Relaxed structures from a DFT study of Ru(EtCp)2 adsorbed on bare Ta(110)

They can include metastable forms and reference structures, such as a clean host or a free molecule. Learned potentials proposed many of the starting structures, and made any amorphous part.

A slab (C14H18RuTa64), relaxed in r2SCAN+rVV10 with the first 32 atoms held:
97
Lattice="11.4097 0 0 -3.8032 10.7572 0 0 0 31" pbc="T T F"
Ta 0.951 1.345 5
Ta 3.803 1.345 5
Ta 6.656 1.345 5
Ta 9.508 1.345 5
Ta 0 4.034 5
Ta 2.852 4.034 5
Ta 5.705 4.034 5
Ta 8.557 4.034 5
Ta -0.951 6.723 5
Ta 1.902 6.723 5
Ta 4.754 6.723 5
Ta 7.606 6.723 5
Ta -1.902 9.412 5
Ta 0.951 9.412 5
Ta 3.803 9.412 5
Ta 6.656 9.412 5
Ta 0 0 7.329
Ta 2.852 0 7.329
Ta 5.705 0 7.329
Ta 8.557 0 7.329
Ta -0.951 2.689 7.329
Ta 1.902 2.689 7.329
Ta 4.754 2.689 7.329
Ta 7.606 2.689 7.329
Ta -1.902 5.379 7.329
Ta 0.951 5.379 7.329
Ta 3.803 5.379 7.329
Ta 6.656 5.379 7.329
Ta -2.852 8.068 7.329
Ta 0 8.068 7.329
Ta 2.852 8.068 7.329
Ta 5.705 8.068 7.329
Ta 0.944 1.356 9.64
Ta 9.501 1.354 9.638
Ta 8.542 4.041 9.649
Ta -0.948 6.711 9.643
Ta 1.908 6.716 9.634
Ta 7.602 6.721 9.635
Ta -1.905 9.411 9.614
Ta 0.936 9.397 9.613
Ta 6.659 9.426 9.608
Ta 3.803 1.35 9.654
Ta 6.648 1.364 9.683
Ta 0 4.036 9.651
Ta 2.876 4.036 9.67
Ta 5.71 4.034 9.698
Ta 4.766 6.705 9.668
Ta 3.8 9.413 9.656
Ta -2.823 8.06 11.841
Ta 2.802 -0.001 11.852
Ta 8.599 0.002 11.86
Ta 1.867 2.748 11.863
Ta 10.466 2.655 11.897
Ta -1.877 5.331 11.884
Ta 0.945 5.424 11.882
Ta -0.008 8.094 11.888
Ta 2.79 8.069 11.851
Ta 5.722 8.098 11.889
Ta 1.84 10.714 11.895
Ta 7.591 10.729 11.87
Ta 4.683 2.636 12.013
Ta 7.622 2.75 12.04
Ta 6.725 5.431 12.025
Ta 3.848 5.361 12.109
C 5.463 6.669 13.685
C 5.729 1.278 13.77
H 7.998 1.795 13.817
H 5.369 7.783 13.946
H 5.902 0.154 13.966
H 3.213 6.127 13.972
C 6.934 2.125 14.127
C 4.287 5.858 14.237
Ru 5.611 3.988 14.337
H 3.368 0.255 14.436
H 2.598 1.823 14.41
C 6.53 5.989 14.528
H 7.579 6.265 14.453
C 4.74 1.827 14.767
C 3.364 1.241 14.94
H 2.299 3.845 15.42
C 6.812 2.619 15.473
H 1.687 5.489 15.494
C 4.548 5.446 15.597
C 5.457 2.418 15.849
C 5.955 5.557 15.772
H 7.619 2.993 16.086
C 2.173 4.705 16.08
H 1.945 0.548 16.402
C 2.917 1.043 16.383
C 3.511 5.174 16.64
H 6.499 5.337 16.681
H 5.033 2.667 16.81
H 3.63 0.424 16.934
H 2.814 1.995 16.908
H 1.491 4.428 16.885
H 3.361 6.107 17.2
H 3.902 4.456 17.367

A slab (C14H18RuTa64), relaxed in r2SCAN+rVV10 with the first 32 atoms held:
97
Lattice="11.4097 0 0 -3.8032 10.7572 0 0 0 31" pbc="T T F"
Ta 0.951 1.345 5
Ta 3.803 1.345 5
Ta 6.656 1.345 5
Ta 9.508 1.345 5
Ta 0 4.034 5
Ta 2.852 4.034 5
Ta 5.705 4.034 5
Ta 8.557 4.034 5
Ta -0.951 6.723 5
Ta 1.902 6.723 5
Ta 4.754 6.723 5
Ta 7.606 6.723 5
Ta -1.902 9.412 5
Ta 0.951 9.412 5
Ta 3.803 9.412 5
Ta 6.656 9.412 5
Ta 0 0 7.329
Ta 2.852 0 7.329
Ta 5.705 0 7.329
Ta 8.557 0 7.329
Ta -0.951 2.689 7.329
Ta 1.902 2.689 7.329
Ta 4.754 2.689 7.329
Ta 7.606 2.689 7.329
Ta -1.902 5.379 7.329
Ta 0.951 5.379 7.329
Ta 3.803 5.379 7.329
Ta 6.656 5.379 7.329
Ta -2.852 8.068 7.329
Ta 0 8.068 7.329
Ta 2.852 8.068 7.329
Ta 5.705 8.068 7.329
Ta 0.945 1.339 9.602
Ta 9.506 1.352 9.639
Ta -0.947 6.737 9.605
Ta 1.906 6.72 9.631
Ta -1.9 9.43 9.609
Ta 0.964 9.422 9.636
Ta 3.785 9.395 9.61
Ta 6.633 9.407 9.642
Ta 3.813 1.37 9.651
Ta 6.669 1.372 9.688
Ta -0.001 4.031 9.656
Ta 2.868 4.037 9.663
Ta 5.704 4.029 9.685
Ta 8.54 4.021 9.724
Ta 4.75 6.69 9.661
Ta 7.594 6.712 9.655
Ta 0.057 0.012 11.846
Ta 0.912 5.438 11.834
Ta -2.882 8.155 11.826
Ta -0.907 10.741 11.835
Ta 4.773 10.672 11.826
Ta 5.74 0 11.881
Ta 1.856 2.674 11.876
Ta -1.881 5.562 11.885
Ta 5.633 8.038 11.872
Ta -0.029 8.069 11.875
Ta 2.809 8.083 11.873
Ta 10.438 2.675 11.99
Ta 6.659 5.441 12.037
Ta 4.764 2.652 12.058
Ta 7.653 2.675 12.149
Ta 3.765 5.344 12.105
H 9.005 1.423 12.823
C 3.077 3.408 13.658
H -1.209 3.834 13.772
C 8.189 5.505 13.788
H 2.007 3.048 13.911
C 9.267 3.215 14.028
H 2.788 5.692 14.018
H 9.148 6.092 13.966
H 4.297 1.583 14.295
Ru 5.536 4.331 14.295
C 3.386 4.767 14.275
C 4.134 2.653 14.449
C 8.253 4.139 14.386
C 7.005 6.096 14.504
H 6.783 7.159 14.474
H 10.443 1.527 14.726
C 9.594 2.136 15.048
H 8.75 1.451 15.17
C 7.392 4.066 15.526
C 3.859 4.591 15.631
C 6.754 5.327 15.694
C 4.302 3.246 15.755
H 6.252 1.306 15.961
H 9.844 2.577 16.02
H 4.741 0.484 16.323
H 7.417 3.266 16.251
H 3.846 5.342 16.408
H 6.268 5.693 16.587
C 5.46 1.21 16.707
C 4.791 2.551 16.987
H 5.468 3.215 17.536
H 5.893 0.797 17.619
H 3.931 2.397 17.651

A slab (C14H18RuTa64), relaxed in r2SCAN+rVV10 with the first 32 atoms held:
97
Lattice="11.4097 0 0 -3.8032 10.7572 0 0 0 31" pbc="T T F"
Ta 0.951 1.345 5
Ta 3.803 1.345 5
Ta 6.656 1.345 5
Ta 9.508 1.345 5
Ta 0 4.034 5
Ta 2.852 4.034 5
Ta 5.705 4.034 5
Ta 8.557 4.034 5
Ta -0.951 6.723 5
Ta 1.902 6.723 5
Ta 4.754 6.723 5
Ta 7.606 6.723 5
Ta -1.902 9.412 5
Ta 0.951 9.412 5
Ta 3.803 9.412 5
Ta 6.656 9.412 5
Ta 0 0 7.329
Ta 2.852 0 7.329
Ta 5.705 0 7.329
Ta 8.557 0 7.329
Ta -0.951 2.689 7.329
Ta 1.902 2.689 7.329
Ta 4.754 2.689 7.329
Ta 7.606 2.689 7.329
Ta -1.902 5.379 7.329
Ta 0.951 5.379 7.329
Ta 3.803 5.379 7.329
Ta 6.656 5.379 7.329
Ta -2.852 8.068 7.329
Ta 0 8.068 7.329
Ta 2.852 8.068 7.329
Ta 5.705 8.068 7.329
Ta 0.944 1.35 9.65
Ta 6.65 1.344 9.643
Ta 9.499 1.34 9.63
Ta 3.806 1.351 9.642
Ta 0.018 4.025 9.641
Ta -0.945 6.723 9.645
Ta 1.909 6.719 9.638
Ta 7.608 6.726 9.649
Ta -1.909 9.417 9.639
Ta 0.949 9.432 9.618
Ta 3.789 9.409 9.648
Ta 6.641 9.417 9.632
Ta 2.875 4.017 9.678
Ta 5.707 4.03 9.657
Ta 8.569 4.036 9.663
Ta 4.753 6.721 9.66
Ta -0.943 2.673 11.846
Ta 2.833 0.006 11.873
Ta 5.707 0.012 11.867
Ta 11.371 0.015 11.883
Ta 7.617 2.646 11.874
Ta -1.841 5.435 11.939
Ta 6.737 5.357 11.859
Ta 2.795 8.031 11.906
Ta -0.098 8.123 11.886
Ta 5.65 8.075 11.919
Ta 8.473 8.114 11.874
Ta 4.76 10.744 11.887
Ta 1.922 2.606 12.008
Ta 4.743 2.682 12.039
Ta 1.101 5.278 11.965
Ta 3.894 5.374 12.034
H 4.214 7.156 12.999
C -0.231 6.52 13.356
C 1.212 6.883 13.612
H 1.458 7.962 13.818
H 5.446 2.198 13.946
C -0.343 5.183 13.871
Ru 2.82 4.025 14.063
H -1.319 4.714 14.09
H 2.911 0.365 14.275
C 4.621 2.781 14.472
C 1.765 5.891 14.597
C 0.799 4.836 14.772
H 5.664 4.761 14.78
H 1.456 10.617 15.021
C 4.886 4.074 15.081
C 3.256 0.664 15.282
C 3.639 2.102 15.305
H 10.406 2.736 15.322
H 2.377 6.281 15.404
H 0.623 2.141 15.602
H 0.284 9.46 15.662
C 0.602 10.505 15.697
H 2.391 0.509 15.933
C -0.146 2.807 15.998
C 0.369 4.237 16.093
C 4.017 4.21 16.174
C 3.271 3.009 16.308
H -0.441 4.88 16.468
H 0.942 10.737 16.708
H 1.18 4.316 16.816
H 3.933 5.081 16.807
H -0.47 2.438 16.973
H 2.543 2.796 17.075

The free adsorbate (C14H18Ru), relaxed in r2SCAN+rVV10:
33
C14H18Ru
Ru 1.053 0.276 -0.445
C 0.157 2.199 -0.942
C -0.365 1.756 0.318
C -1.802 1.525 0.666
C -2.685 1.196 -0.532
C 0.746 1.648 1.216
C 1.936 2.022 0.52
C 1.571 2.362 -0.817
H -0.419 2.377 -1.836
H -1.86 0.717 1.402
H -2.193 2.419 1.168
H -2.751 2.041 -1.22
H -3.699 0.954 -0.212
H -2.282 0.346 -1.085
H 0.687 1.343 2.25
H 2.933 2.042 0.932
H 2.242 2.685 -1.597
C 1.655 -1.725 0.174
C 0.301 -1.773 -0.29
C -0.9 -2.231 0.477
C -0.757 -2.098 1.988
C 0.316 -1.37 -1.665
C 1.663 -1.08 -2.043
C 2.492 -1.299 -0.902
H 1.989 -1.966 1.171
H -1.772 -1.666 0.136
H -1.101 -3.28 0.225
H -0.496 -1.074 2.261
H 0.024 -2.755 2.373
H -1.687 -2.365 2.492
H -0.549 -1.307 -2.308
H 1.993 -0.753 -3.016
H 3.562 -1.167 -0.859

A slab (C14H18RuTa64), relaxed in rev-vdW-DF2 with the first 32 atoms held:
97
Lattice="11.4314 0 0 -3.8105 10.7776 0 0 0 31.0589" pbc="T T F"
Ta 0.953 1.348 5.009
Ta 3.81 1.348 5.009
Ta 6.669 1.348 5.009
Ta 9.526 1.348 5.009
Ta 0 4.042 5.009
Ta 2.857 4.042 5.009
Ta 5.716 4.042 5.009
Ta 8.573 4.042 5.009
Ta -0.953 6.736 5.009
Ta 1.906 6.736 5.009
Ta 4.763 6.736 5.009
Ta 7.621 6.736 5.009
Ta -1.906 9.43 5.009
Ta 0.953 9.43 5.009
Ta 3.81 9.43 5.009
Ta 6.669 9.43 5.009
Ta 0 0 7.343
Ta 2.857 0 7.343
Ta 5.716 0 7.343
Ta 8.573 0 7.343
Ta -0.953 2.694 7.343
Ta 1.906 2.694 7.343
Ta 4.763 2.694 7.343
Ta 7.621 2.694 7.343
Ta -1.906 5.389 7.343
Ta 0.953 5.389 7.343
Ta 3.81 5.389 7.343
Ta 6.669 5.389 7.343
Ta -2.857 8.083 7.343
Ta 0 8.083 7.343
Ta 2.857 8.083 7.343
Ta 5.716 8.083 7.343
Ta -1.907 9.428 9.633
Ta 0.941 9.414 9.632
Ta 6.67 9.446 9.626
Ta 0.947 1.358 9.658
Ta 3.812 1.354 9.671
Ta 6.658 1.367 9.701
Ta 9.516 1.359 9.66
Ta 0 4.043 9.67
Ta 2.885 4.045 9.691
Ta 5.72 4.04 9.721
Ta 8.555 4.048 9.67
Ta -0.95 6.723 9.66
Ta 1.915 6.726 9.657
Ta 4.775 6.714 9.689
Ta 7.616 6.733 9.656
Ta 3.807 9.43 9.675
Ta 2.816 -0.001 11.866
Ta 1.878 2.749 11.881
Ta 10.482 2.664 11.917
Ta -1.886 5.344 11.9
Ta 0.951 5.428 11.901
Ta -2.832 8.076 11.863
Ta -0.009 8.102 11.905
Ta 2.799 8.088 11.87
Ta 5.726 8.11 11.902
Ta 1.853 10.741 11.916
Ta 4.799 10.775 11.877
Ta 7.608 10.755 11.886
Ta 4.695 2.64 12.039
Ta 6.733 5.433 12.043
Ta 7.631 2.745 12.059
Ta 3.86 5.374 12.13
C 5.483 6.683 13.716
C 5.737 1.281 13.813
H 8.012 1.798 13.865
H 5.907 0.147 14.005
H 3.226 6.151 14.013
H 5.393 7.807 13.973
C 6.945 2.126 14.174
C 4.304 5.878 14.275
H 3.346 0.276 14.436
Ru 5.624 3.998 14.373
H 2.59 1.864 14.477
H 7.612 6.278 14.478
C 6.555 6.004 14.558
C 4.743 1.829 14.811
C 3.36 1.249 14.982
C 6.82 2.628 15.522
H 2.289 3.864 15.505
H 1.693 5.529 15.557
C 4.57 5.464 15.64
C 5.983 5.573 15.809
C 5.459 2.429 15.896
H 7.634 2.998 16.144
C 2.182 4.744 16.155
H 1.945 0.503 16.437
C 2.927 0.998 16.426
C 3.534 5.209 16.696
H 6.535 5.359 16.724
H 3.646 0.35 16.949
H 5.031 2.679 16.865
H 2.831 1.936 16.993
H 1.5 4.487 16.979
H 3.396 6.156 17.253
H 3.929 4.49 17.433

A slab (C14H18RuTa64), relaxed in vdW-DF2 with the first 32 atoms held:
97
Lattice="11.7143 0 0 -3.9048 11.0444 0 0 0 31.8277" pbc="T T F"
Ta 0.976 1.381 5.133
Ta 3.905 1.381 5.133
Ta 6.834 1.381 5.133
Ta 9.762 1.381 5.133
Ta 0 4.142 5.133
Ta 2.928 4.142 5.133
Ta 5.857 4.142 5.133
Ta 8.786 4.142 5.133
Ta -0.976 6.902 5.133
Ta 1.953 6.902 5.133
Ta 4.881 6.902 5.133
Ta 7.809 6.902 5.133
Ta -1.953 9.663 5.133
Ta 0.976 9.663 5.133
Ta 3.905 9.663 5.133
Ta 6.834 9.663 5.133
Ta 0 0 7.525
Ta 2.928 0 7.525
Ta 5.857 0 7.525
Ta 8.786 0 7.525
Ta -0.976 2.761 7.525
Ta 1.953 2.761 7.525
Ta 4.881 2.761 7.525
Ta 7.809 2.761 7.525
Ta -1.953 5.523 7.525
Ta 0.976 5.523 7.525
Ta 3.905 5.523 7.525
Ta 6.834 5.523 7.525
Ta -2.928 8.283 7.525
Ta 0 8.283 7.525
Ta 2.928 8.283 7.525
Ta 5.857 8.283 7.525
Ta 3.902 1.343 9.855
Ta 0.971 1.383 9.901
Ta 9.756 1.384 9.897
Ta -0.003 4.144 9.893
Ta 2.933 4.125 9.891
Ta 5.874 4.143 9.899
Ta 8.774 4.144 9.902
Ta -0.978 6.901 9.897
Ta 1.96 6.891 9.888
Ta 7.811 6.915 9.907
Ta -1.951 9.67 9.88
Ta 0.992 9.666 9.912
Ta 3.924 9.672 9.908
Ta 6.844 9.677 9.875
Ta 6.838 1.392 9.969
Ta 4.888 6.892 9.973
Ta 2.886 8.299 12.103
Ta 2.935 0.01 12.178
Ta -0.925 2.714 12.178
Ta 4.807 2.673 12.188
Ta 1.899 2.818 12.194
Ta 9.778 5.452 12.191
Ta 0.978 5.574 12.191
Ta -2.87 8.286 12.174
Ta -0.028 8.317 12.17
Ta 4.926 11.029 12.238
Ta 7.815 11.008 12.193
Ta 3.854 5.436 12.308
Ta 6.891 5.566 12.307
Ta 5.936 8.326 12.261
Ta 5.895 0 12.35
Ta 7.891 2.854 12.385
Ru 5.855 3.863 14.104
C 7.513 0.675 14.331
C 5.842 7.037 14.328
H 5.365 8.056 14.377
H 8.512 0.2 14.471
H 3.759 6.139 14.492
H 2.69 8.989 14.604
C 4.838 5.94 14.655
C 7.518 2.136 14.758
H 8.48 2.636 14.886
C 6.44 0.043 15.139
C 6.859 6.893 15.396
H 7.748 7.505 15.462
H 0.318 9.291 15.473
C 2.479 9.605 15.49
C 6.484 2.292 15.754
H 3.354 3.069 15.778
H 2.433 4.572 15.769
C 5.818 1.033 15.905
C 5.228 5.306 15.896
C 1.171 9.113 16.133
H 3.318 9.404 16.176
C 6.502 5.902 16.276
H 1.228 8.039 16.326
C 3.063 3.928 16.388
H 5.011 0.858 16.604
H 6.511 3.02 16.55
C 4.295 4.683 16.926
H 7.074 5.599 17.145
H 0.979 9.614 17.084
H 2.453 3.567 17.219
H 4.874 4.023 17.582
H 3.944 5.501 17.574

A slab (C14H18RuTa64), relaxed in rev-vdW-DF2 with the first 32 atoms held:
97
Lattice="11.4314 0 0 -3.8105 10.7776 0 0 0 31.0589" pbc="T T F"
Ta 0.953 1.348 5.009
Ta 3.81 1.348 5.009
Ta 6.669 1.348 5.009
Ta 9.526 1.348 5.009
Ta 0 4.042 5.009
Ta 2.857 4.042 5.009
Ta 5.716 4.042 5.009
Ta 8.573 4.042 5.009
Ta -0.953 6.736 5.009
Ta 1.906 6.736 5.009
Ta 4.763 6.736 5.009
Ta 7.621 6.736 5.009
Ta -1.906 9.43 5.009
Ta 0.953 9.43 5.009
Ta 3.81 9.43 5.009
Ta 6.669 9.43 5.009
Ta 0 0 7.343
Ta 2.857 0 7.343
Ta 5.716 0 7.343
Ta 8.573 0 7.343
Ta -0.953 2.694 7.343
Ta 1.906 2.694 7.343
Ta 4.763 2.694 7.343
Ta 7.621 2.694 7.343
Ta -1.906 5.389 7.343
Ta 0.953 5.389 7.343
Ta 3.81 5.389 7.343
Ta 6.669 5.389 7.343
Ta -2.857 8.083 7.343
Ta 0 8.083 7.343
Ta 2.857 8.083 7.343
Ta 5.716 8.083 7.343
Ta 9.516 1.343 9.647
Ta 0.953 9.448 9.638
Ta 6.654 9.435 9.647
Ta 6.661 1.347 9.665
Ta 0.947 1.352 9.667
Ta 3.815 1.359 9.659
Ta 0.021 4.033 9.659
Ta 2.88 4.025 9.703
Ta 5.713 4.036 9.679
Ta 8.585 4.043 9.682
Ta -0.948 6.735 9.668
Ta 1.913 6.729 9.662
Ta 4.761 6.735 9.681
Ta 7.623 6.738 9.67
Ta -1.912 9.434 9.657
Ta 3.796 9.426 9.666
Ta 2.84 0.008 11.883
Ta 5.712 0.004 11.885
Ta 11.392 0.013 11.901
Ta -0.936 2.677 11.857
Ta 7.636 2.66 11.892
Ta 6.748 5.369 11.877
Ta 2.798 8.038 11.934
Ta -0.101 8.135 11.907
Ta 5.665 8.092 11.936
Ta 8.492 8.129 11.891
Ta 4.76 10.767 11.903
Ta 1.928 2.611 12.029
Ta 1.105 5.281 11.998
Ta -1.845 5.442 11.962
Ta 4.749 2.684 12.051
Ta 3.903 5.381 12.056
H 4.227 7.171 13.031
C -0.212 6.539 13.39
C 1.238 6.896 13.654
C -0.338 5.206 13.916
H 1.488 7.979 13.867
H 5.461 2.206 13.983
Ru 2.824 4.045 14.108
H -1.325 4.736 14.123
H 2.928 0.369 14.335
C 4.635 2.795 14.508
C 1.773 5.907 14.659
H 5.684 4.789 14.787
C 0.795 4.854 14.828
C 4.901 4.101 15.099
H 1.472 10.637 15.073
C 3.274 0.678 15.348
C 3.654 2.122 15.355
H 10.401 2.752 15.354
H 2.369 6.309 15.484
H 0.601 2.141 15.659
H 0.298 9.489 15.762
C 0.62 10.543 15.769
H 2.405 0.525 16.008
C -0.174 2.818 16.046
C 0.35 4.251 16.148
C 4.035 4.249 16.2
C 3.291 3.043 16.355
H -0.465 4.901 16.524
H 4.789 0.018 16.778
H 3.955 5.133 16.83
H 1.161 4.322 16.885
H -0.515 2.45 17.025
H 2.567 2.835 17.139

A slab (C14H18RuTa64), relaxed in vdW-DF2 with the first 32 atoms held:
97
Lattice="11.7143 0 0 -3.9048 11.0444 0 0 0 31.8277" pbc="T T F"
Ta 0.976 1.381 5.133
Ta 3.905 1.381 5.133
Ta 6.834 1.381 5.133
Ta 9.762 1.381 5.133
Ta 0 4.142 5.133
Ta 2.928 4.142 5.133
Ta 5.857 4.142 5.133
Ta 8.786 4.142 5.133
Ta -0.976 6.902 5.133
Ta 1.953 6.902 5.133
Ta 4.881 6.902 5.133
Ta 7.809 6.902 5.133
Ta -1.953 9.663 5.133
Ta 0.976 9.663 5.133
Ta 3.905 9.663 5.133
Ta 6.834 9.663 5.133
Ta 0 0 7.525
Ta 2.928 0 7.525
Ta 5.857 0 7.525
Ta 8.786 0 7.525
Ta -0.976 2.761 7.525
Ta 1.953 2.761 7.525
Ta 4.881 2.761 7.525
Ta 7.809 2.761 7.525
Ta -1.953 5.523 7.525
Ta 0.976 5.523 7.525
Ta 3.905 5.523 7.525
Ta 6.834 5.523 7.525
Ta -2.928 8.283 7.525
Ta 0 8.283 7.525
Ta 2.928 8.283 7.525
Ta 5.857 8.283 7.525
Ta 8.797 4.114 9.846
Ta 0.975 1.38 9.897
Ta 3.9 1.393 9.901
Ta 6.826 1.375 9.918
Ta 9.773 1.367 9.874
Ta 2.931 4.14 9.922
Ta 5.851 4.146 9.917
Ta 4.883 6.91 9.89
Ta 7.832 6.896 9.906
Ta -1.944 9.662 9.893
Ta 0.994 9.665 9.858
Ta 3.906 9.659 9.872
Ta 6.84 9.654 9.879
Ta 0.027 4.157 9.972
Ta -0.961 6.91 9.952
Ta 1.936 6.879 9.998
Ta 9.71 5.476 12.145
Ta 2.92 0 12.186
Ta -0.93 2.723 12.17
Ta 7.936 2.724 12.171
Ta 6.928 5.487 12.18
Ta 2.934 8.315 12.178
Ta 5.852 8.264 12.204
Ta 8.744 8.336 12.176
Ta 1.981 10.955 12.195
Ta 4.912 11.015 12.171
Ta 7.784 11.035 12.182
Ta 2.017 2.714 12.267
Ta 5.024 2.674 12.26
Ta 3.988 5.529 12.313
Ta 0.021 8.445 12.278
Ta 1.004 5.406 12.788
H 4.331 7.326 13.259
Ru 3.545 3.803 14.078
C 0.125 7.201 14.102
H -1.917 6.245 14.215
C -0.82 6.086 14.272
C 1.268 6.801 14.88
H 5.899 1.993 15.011
H 9.979 3.535 15.013
H 2.165 7.384 15.033
H 3.24 0.316 15.051
C -0.279 5.096 15.177
C 5.12 2.589 15.466
C 1.02 5.537 15.508
H 6.091 4.615 15.596
H 0.421 2.385 15.79
C -1.086 3.968 15.783
C 5.255 3.976 15.837
C 3.464 0.632 16.082
C 3.934 2.066 16.1
H 1.521 10.703 16.101
H 1.696 5.029 16.17
C -0.296 2.844 16.474
H 9.94 4.423 16.511
H 2.519 0.557 16.63
C 4.138 4.316 16.636
H 0.197 9.658 16.622
C 0.587 10.678 16.668
H 10.732 2.067 16.819
C 3.339 3.141 16.798
H 3.945 5.287 17.067
H 0.247 3.218 17.345
H 2.428 3.072 17.371
H 0.816 10.92 17.709
